Relaxed structures from a DFT study of these cases:
- a Si dangling bond (backed by two Ge and one Si) with Sb in place of the Si near the interface of HfO2/SiO2 on Si0.75Ge0.25(001) strained to Si
- a Si dangling bond (backed by two Ge and one Si) near the interface of HfO2/SiO2 on Si0.75Ge0.25(001) strained to Si

They can include metastable forms and reference structures, such as a clean host or a free molecule. Learned potentials proposed many of the starting structures, and made any amorphous part.

A periodic cell (Ge22H3Hf33O130SbSi99), relaxed in HSE06:
288
Lattice="10.8885 0 0 0 10.8885 0 1.0626 -0.3853 38.1647" pbc="T T T"
O 2.855 2.761 0.1
Sb 9.246 3.695 0.116
Si 4.053 3.861 0.232
O 8.318 8.142 0.153
Si 9.485 9.27 0.211
Si 1.614 1.74 0.346
Si 2.005 7.069 0.298
Si 4.071 9.399 0.289
Si 7.208 6.995 0.425
Si 7.481 1.785 0.498
Si 0.253 8.144 1.509
Ge 2.839 0.057 1.562
Si 8.521 0.051 1.635
Si 5.677 2.78 1.621
Si 3.079 5.515 1.637
Ge 5.584 8.194 1.64
Ge 0.093 2.745 1.796
Ge 8.285 5.421 1.796
Si 4.3 1.382 2.953
Ge 1.571 4.228 3.005
Si 9.824 6.808 2.981
Si 1.521 9.526 2.983
Ge 7.023 9.623 2.976
Si 4.338 6.81 3.118
Si 9.756 1.296 3.177
Si 6.909 4.083 3.15
Si 5.618 0.049 4.381
Ge 2.934 2.742 4.366
Si 8.348 2.718 4.432
Si 0.209 5.514 4.444
Si 2.914 8.204 4.375
Ge 8.404 8.169 4.358
Si 0.255 -0.039 4.473
Si 5.648 5.475 4.522
Si 1.585 1.372 5.806
Si 6.978 1.374 5.758
Si 4.257 4.112 5.794
Si 9.737 4.101 5.781
Si 7.042 6.833 5.827
Si 1.571 6.861 5.761
Si 9.743 9.528 5.781
Si 4.288 9.554 5.77
Ge 8.357 0.011 7.141
Ge 5.613 2.723 7.147
Si 2.967 0.048 7.163
Si 0.209 2.737 7.16
Ge 2.905 5.488 7.167
Si 8.412 5.477 7.17
Si 5.658 8.2 7.165
Ge 11.07 8.153 7.173
Si 9.738 1.378 8.527
Si 1.54 4.109 8.549
Ge 7.001 4.126 8.541
Si 4.319 6.826 8.545
Ge 1.571 9.574 8.542
Si 4.291 1.375 8.586
Si 9.724 6.802 8.599
Si 7.008 9.54 8.561
Si 5.689 0.032 9.93
Si 11.036 0.007 9.907
Si 2.946 2.799 9.897
Si 5.631 5.474 9.941
Si 11.094 5.45 9.948
Si 8.36 8.188 9.938
Ge 8.358 2.704 9.95
Ge 2.963 8.181 9.955
Si 1.551 1.401 11.125
Si 9.702 4.119 11.283
Si 1.56 6.809 11.323
Si 6.983 6.835 11.28
Si 9.694 9.548 11.346
Si 4.375 9.567 11.286
Si 6.998 1.345 11.394
Si 4.307 4.118 11.351
Ge 2.957 0.113 12.501
Ge 11.054 2.66 12.541
Si 2.979 5.54 12.697
Ge 8.33 5.481 12.686
Ge 5.683 8.193 12.745
Si 11.092 8.182 12.673
Si 8.335 -0.024 12.791
Si 5.655 2.734 12.755
Ge 1.563 4.077 13.875
Si 1.644 9.596 13.864
Si 4.284 1.334 14.07
Si 9.764 1.318 14.059
Si 6.979 4.106 14.148
Si 9.738 6.853 14.07
Si 4.238 6.913 14.183
Ge 7.035 9.522 14.343
Si 2.635 2.503 15.223
Si 10.908 5.21 15.217
Si 0.544 0.175 15.285
Si 8.7 2.968 15.308
Si 3.257 8.772 15.339
Si 5.842 5.758 15.444
Si 5.053 10.418 15.385
Si 8.251 7.832 15.625
O 1.563 1.376 15.717
O 9.804 4.102 15.771
O 7.062 6.751 15.876
H 0.776 5.813 16.333
O 8.162 2.201 16.648
O 3.051 3.296 16.575
O 11.192 10.248 16.692
H 5.292 -0.045 16.794
O 2.476 8.656 16.811
O 5.129 5.396 16.864
O 8.898 8.068 17.12
Si 1.278 9.368 17.665
Si 2.584 3.381 18.117
O 6.466 3.533 18.058
Si 7.858 2.713 18.151
O 1.065 3.984 18.233
O 10.043 5.916 18.167
Si 5.313 4.643 18.271
Si 9.793 7.503 18.358
O 11.222 8.257 18.363
O 9.22 3.477 18.629
O 2.664 1.909 18.747
O 3.822 4.217 18.778
Si 10.499 4.49 18.805
O 1.962 10.269 18.821
O 7.472 1.492 19.111
O 5.943 5.563 19.446
Si 2.054 0.754 19.676
O 9.021 7.749 19.79
O 11.437 1.253 20.046
O 6.656 10.073 20.131
Si 7.524 0.544 20.405
O 10.708 4.713 20.378
O 9.114 0.247 20.614
O 2.915 0.574 21.024
Si 6.372 5.183 20.963
Si 10.38 1.021 21.217
O 7.811 4.527 21.247
Si 9.19 7.981 21.388
Hf 5.989 8.792 21.454
O 5.265 4.161 21.594
O 6.366 6.654 21.663
O 7.055 1.209 21.791
O 3.236 5.76 21.832
O 10.348 8.939 21.784
Hf 9.701 4.455 21.989
O 4.146 8.226 22.043
O 10.024 2.405 22.059
O 9.306 6.567 22.229
O 7.841 8.552 22.198
O 2.842 3.146 22.331
O 1.551 7.706 22.313
Si 3.875 4.369 22.355
O 11.037 0.273 22.497
Si 3.009 7.189 22.534
O 5.408 10.253 22.736
Hf 3.126 1.034 22.933
O 11.267 4.799 23.311
Hf 0.693 9.233 23.295
O 2.59 9.958 23.445
Hf 7.566 6.629 23.487
Hf 6.57 0.844 23.682
O 4.88 1.93 23.734
O 1.577 1.817 23.881
O 3.83 4.599 24.009
O 6.46 5.004 23.987
Hf 10.428 1.539 24.112
O 8.844 4.86 24.107
O 8.397 1.979 24.162
O 3.341 7.209 24.206
O 5.871 7.602 24.21
Hf 1.835 3.827 24.338
Hf 4.437 9.19 24.288
O 11.454 7.824 24.823
Hf 10.415 6.028 24.89
O 8.718 7.433 24.943
O 10.634 10.608 24.897
O 6.213 10.15 25.053
O 3.705 0.325 25.232
Hf 7.489 3.602 25.177
Hf 5.033 5.912 25.153
O 10.996 3.059 25.421
O 1.366 5.479 25.616
O 6.565 1.672 25.686
Hf 4.528 2.181 25.869
O 2.705 3.001 26.052
O 5.575 4.001 26.093
Hf 2.148 7.31 26.173
O 3.701 8.768 26.188
O 6.69 6.259 26.49
O 3.745 6.019 26.67
O 8.603 9.759 26.682
O 9.779 5.989 26.766
Hf 6.82 -0.253 26.914
Hf 8.294 7.571 26.943
O 1.452 0.765 27.02
O 1.274 9.113 27.035
Hf 10.521 10.42 26.952
O 7.977 3.744 27.072
Hf 3.013 10.462 27.075
O 9.924 1.448 27.206
Hf 0.93 2.702 27.321
O 4.686 0.89 27.51
O 6.499 8.815 27.721
Hf 6.504 4.908 28.058
O 1.934 6.891 28.229
O 9.967 7.923 28.183
O 7.254 1.131 28.342
O 10.38 3.904 28.362
Hf 8.866 2.489 28.543
O 2.235 3.774 28.481
O 4.902 3.669 28.629
Hf 3.37 5.458 28.654
O 8.018 6.163 28.705
Hf 9.95 5.847 28.908
O 5.21 6.386 29.005
O 2.765 9.707 29.037
O 10.616 10.318 29.031
Hf 0.824 8.5 29.138
Hf 5.59 1.872 29.363
O 0.915 1.856 29.522
Hf 5.762 8.322 29.55
O 7.292 3.455 29.572
O 5.4 10.472 29.81
O 3.725 1.496 30.06
O 11.058 6.924 30.273
O 9.261 1.858 30.43
Hf 2.35 2.958 30.363
O 2.89 5.093 30.537
O 7.372 8.194 30.533
Hf 10.886 0.472 30.746
Hf 3.606 10.355 30.684
O 9.536 4.634 30.914
O 0.893 9.344 31.046
O 4.408 8.468 31.055
O 5.847 2.488 31.404
Hf 7.923 3.225 31.564
O 1.94 0.831 31.766
O 1.058 3.672 31.821
Si 10.577 4.476 32.128
Si 7.708 8.389 32.098
O 3.502 3.373 32.223
O 7.077 4.907 32.263
Hf 11.155 7.847 32.302
O 9.872 0.081 32.439
O 2.393 7.198 32.42
O 9.166 7.829 32.359
O 7.46 9.934 32.472
Hf 2.509 5.172 32.618
Si 4.823 2.587 32.673
O 7.803 1.685 32.789
O 11.235 5.793 32.775
O 6.503 7.574 32.916
O 3.215 9.825 32.857
O 4.248 1.106 33.039
Si 8.402 0.228 33.083
O 4.729 5.938 33.105
Hf 4.053 7.937 33.12
Si 2.742 0.457 33.152
O 9.769 3.558 33.229
Si 6.375 5.927 33.261
O 5.422 3.299 34.01
O 11.181 8.694 34.096
O 1.928 0.757 34.476
O 2.438 5.189 34.579
O 8.246 0.037 34.705
O 7.171 5.842 34.683
Si 9.977 3.403 34.893
O 3.416 7.598 34.976
O 11.506 2.852 35.22
O 8.78 2.465 35.404
O 9.613 4.885 35.41
O 9.261 7.442 35.418
O 3.48 2.521 35.494
Si 5.104 2.774 35.536
Si 10.756 8.117 35.531
Si 1.954 1.933 35.599
Si 8.482 6.041 35.631
Si 2.443 6.437 35.6
Si 7.788 1.21 35.713
O 6.18 1.542 35.657
O 11.826 6.963 35.889
O 5.446 3.761 36.79
O 10.816 9.19 36.78
O 1.876 1.24 37.062
O 2.853 5.87 37.071
O 7.889 5.963 37.141
O 8.081 0.749 37.224
H 5.785 9.588 37.248
O 4.014 7.924 37.983
